Relaxed point defects in LaW2SbO9 (C2/c)

Each is one defect in a periodic cell, named by the atoms that it adds and removes. Nearby atoms may have rearranged, and its site needn't be the most stable one. Unless it was free, the lattice is the bulk crystal's, which may come from another functional.

F in place of one O atom (FLa4O35Sb4W8, charge -1), loosely relaxed in r2SCAN:
52
Lattice="-6.6364 -7.3032 0.0131 -6.6364 7.3032 0.0131 6.1204 0 -9.2085" pbc="T T T"
O 1.435 4.853 -9.138
Sb 1.109 0.148 -8.835
W -5.034 1.605 -8.753
O -3.221 1.497 -8.687
O -1.959 4.243 -8.573
O 4.404 -0.275 -8.236
O -0.788 0.726 -8.219
F -0.278 -5.708 -8.062
O 1.059 -1.332 -7.485
W -5.077 -2.752 -7.39
O -3.442 -3.279 -6.991
O 0.408 3.276 -6.96
La -1.927 2.552 -6.852
O -4.459 3.212 -6.868
La -2.272 -5.424 -6.84
O -5.441 -1.234 -6.483
O -0.584 -3.494 -6.429
W 1.02 -2.788 -6.402
O 2.173 1.106 -6.186
Sb -5.122 0.707 -5.964
O -3.134 0.634 -5.685
O -8.301 -0.067 -5.554
O -2.163 4.364 -5.269
O -0.607 1.45 -5.147
W 1.144 1.55 -4.775
O -5.25 5.062 -4.764
O -1.972 -4.89 -4.388
W -8.361 -1.423 -4.399
Sb -2.261 -0.435 -4.19
O -5.014 -4.169 -4.129
O -6.75 -1.556 -3.713
O -3.931 -1.134 -3.672
O 1.36 0.369 -3.49
O -9.494 -1.06 -3.064
O -2.334 1.044 -2.777
O -6.525 3.593 -2.754
W -8.072 2.757 -2.733
La -5.082 -2.588 -2.283
O -3.553 3.627 -2.302
La -5.059 5.574 -2.276
O -7.334 -3.884 -2.048
O -2.614 -3.448 -2.007
O -7.869 1.197 -1.789
W -2.225 2.582 -1.799
O -0.736 -1.21 -1.545
O -6.21 -0.843 -0.87
O -3.642 -1.319 -0.654
O -11.452 0.264 -0.628
Sb -8.07 -0.178 -0.351
O -4.91 -4.12 -0.29
W -1.88 -1.548 -0.217
O -2.417 2.259 -0.065

F in place of one O atom (FLa4O35Sb4W8, charge -3), loosely relaxed in r2SCAN:
52
Lattice="-6.6364 -7.3032 0.0131 -6.6364 7.3032 0.0131 6.1204 0 -9.2085" pbc="T T T"
O 1.265 5.143 -8.994
O -3.081 1.546 -8.883
Sb 1.158 0.173 -8.811
O -1.799 4.341 -8.567
O 4.328 -0.268 -8.347
O -0.74 0.758 -8.234
W -5.048 -2.654 -7.317
O 1.044 -1.196 -7.31
O -3.476 -3.437 -7.225
La -2.029 2.535 -7.025
O -4.329 3.444 -6.966
La -2.071 -5.583 -6.779
O 0.378 3.451 -6.819
O -0.567 -3.586 -6.701
F -6.494 0.956 -6.656
W 0.997 -2.808 -6.451
O 2.201 1.285 -6.316
O -5.039 -1.211 -6.205
O -3.278 0.835 -5.562
O -8.795 -0.444 -5.502
O -0.702 1.305 -5.373
O -2.029 4.075 -5.088
Sb -5.201 0.311 -4.879
W 1.067 1.502 -4.945
O -5.419 4.759 -4.706
O -2.19 -4.991 -4.375
W -8.38 -1.651 -4.298
Sb -2.089 -0.159 -4.316
O -5.282 -4.304 -4.023
O -6.609 -1.279 -3.956
O 1.217 0.125 -3.87
O -3.92 -0.753 -3.666
O -9.534 -1.434 -2.97
O -2.052 1.264 -2.896
W -8.447 2.627 -2.604
O -7.588 -3.312 -2.356
La -5.058 -2.486 -2.303
O -6.891 3.619 -2.34
La -5.254 5.392 -2.291
O -7.704 0.975 -2.016
O -3.719 3.396 -1.855
O -2.694 -3.125 -1.771
W -2.083 2.742 -1.804
O -0.759 -1.018 -1.596
O -11.06 0.354 -1.435
W -10.492 1.971 -1.024
O -6.15 -0.859 -0.823
O -5.167 -4.105 -0.678
O -3.721 -1.267 -0.563
Sb -8.035 -0.154 -0.39
W -1.895 -1.589 -0.334
O -8.344 -4.982 -0.127

F in place of one O atom (FLa4O35Sb4W8, charge -2, atomic moments summing to 0.9 μB), loosely relaxed in r2SCAN:
52
Lattice="-6.6364 -7.3032 0.0131 -6.6364 7.3032 0.0131 6.1204 0 -9.2085" pbc="T T T"
O 1.367 4.724 -9.126
Sb 1.099 0.134 -8.847
O -3.182 1.427 -8.671
W -5.112 1.588 -8.718
F -0.532 -5.702 -8.562
O -1.901 4.197 -8.604
O 4.363 -0.362 -8.19
O -0.768 0.745 -8.222
O 1.053 -1.346 -7.474
W -5.063 -2.766 -7.37
O -3.411 -3.282 -7.012
La -2.212 -5.447 -6.925
La -1.938 2.511 -6.883
O 0.441 3.287 -6.822
O -4.359 3.253 -6.678
O -0.524 -3.614 -6.499
O -5.394 -1.198 -6.538
W 1.031 -2.795 -6.38
O 2.237 1.142 -6.151
Sb -5.169 0.768 -5.979
O -3.164 0.625 -5.691
O -8.137 -0.001 -5.568
O -2.145 4.448 -5.36
O -0.605 1.43 -5.159
W 1.146 1.577 -4.78
O -5.393 5.115 -4.737
O -1.95 -4.813 -4.403
W -8.325 -1.383 -4.441
Sb -2.303 -0.44 -4.197
O -5.041 -4.159 -4.073
O -6.772 -1.635 -3.663
O -3.928 -1.197 -3.629
O 1.353 0.399 -3.494
O -9.526 -0.999 -3.179
O -2.405 1.066 -2.803
W -8.048 2.783 -2.737
O -6.486 3.597 -2.709
O -3.484 3.712 -2.352
La -5.09 -2.62 -2.195
La -5.042 5.639 -2.231
O -2.572 -3.42 -1.973
O -7.313 -3.976 -1.924
O -7.869 1.194 -1.848
W -2.262 2.575 -1.787
O -0.739 -1.174 -1.527
O -6.221 -0.823 -0.872
O -3.636 -1.328 -0.652
O -11.382 0.151 -0.567
Sb -8.146 -0.108 -0.323
O -4.766 -4.041 -0.157
W -1.879 -1.596 -0.22
O -2.611 2.227 -0.081

F in place of one O atom (FLa4O35Sb4W8, atomic moments summing to 0.8 μB), loosely relaxed in r2SCAN:
52
Lattice="-6.6364 -7.3032 0.0131 -6.6364 7.3032 0.0131 6.1204 0 -9.2085" pbc="T T T"
O 1.245 4.824 -9.077
W -5.047 1.63 -8.861
Sb 1.087 0.163 -8.838
O -3.219 1.561 -8.818
O -1.991 4.299 -8.56
O 4.418 -0.193 -8.29
O -0.797 0.767 -8.249
F -6.648 1.357 -7.719
O 1.078 -1.302 -7.473
W -5.13 -2.7 -7.339
O -3.526 -3.362 -7.067
O -4.515 3.147 -7.045
La -2.197 -5.428 -6.878
La -2.016 2.541 -6.888
O 0.324 3.423 -6.742
O -0.609 -3.48 -6.523
W 1.024 -2.837 -6.481
O -5.236 -1.076 -6.486
O 2.152 1.232 -6.285
O -8.58 -0.201 -5.494
O -3.195 0.743 -5.516
O -0.645 1.338 -5.169
O -2.116 4.262 -5.163
Sb -5.105 0.187 -4.933
W 1.139 1.547 -4.844
O -5.2 4.9 -4.818
O -1.933 -4.917 -4.458
W -8.328 -1.506 -4.347
Sb -2.045 -0.262 -4.229
O -5.059 -4.218 -4.061
O -6.551 -1.362 -3.951
O -3.947 -0.91 -3.742
O 1.441 0.278 -3.669
O -9.367 -1.224 -2.924
O -2.159 1.107 -2.771
W -8.118 2.743 -2.778
O -6.595 3.617 -2.752
O -7.487 -3.524 -2.326
La -5.074 5.544 -2.271
La -5.124 -2.622 -2.222
O -3.699 3.492 -2.155
O -2.725 -3.504 -2.094
O -7.865 1.164 -1.88
W -2.164 2.694 -1.846
O -0.754 -1.222 -1.596
O -6.219 -0.829 -0.892
O -3.631 -1.318 -0.698
O -11.477 0.214 -0.661
O -5.157 -4.123 -0.356
Sb -8.1 -0.148 -0.381
W -1.873 -1.502 -0.234
O -8.67 -4.914 -0.104
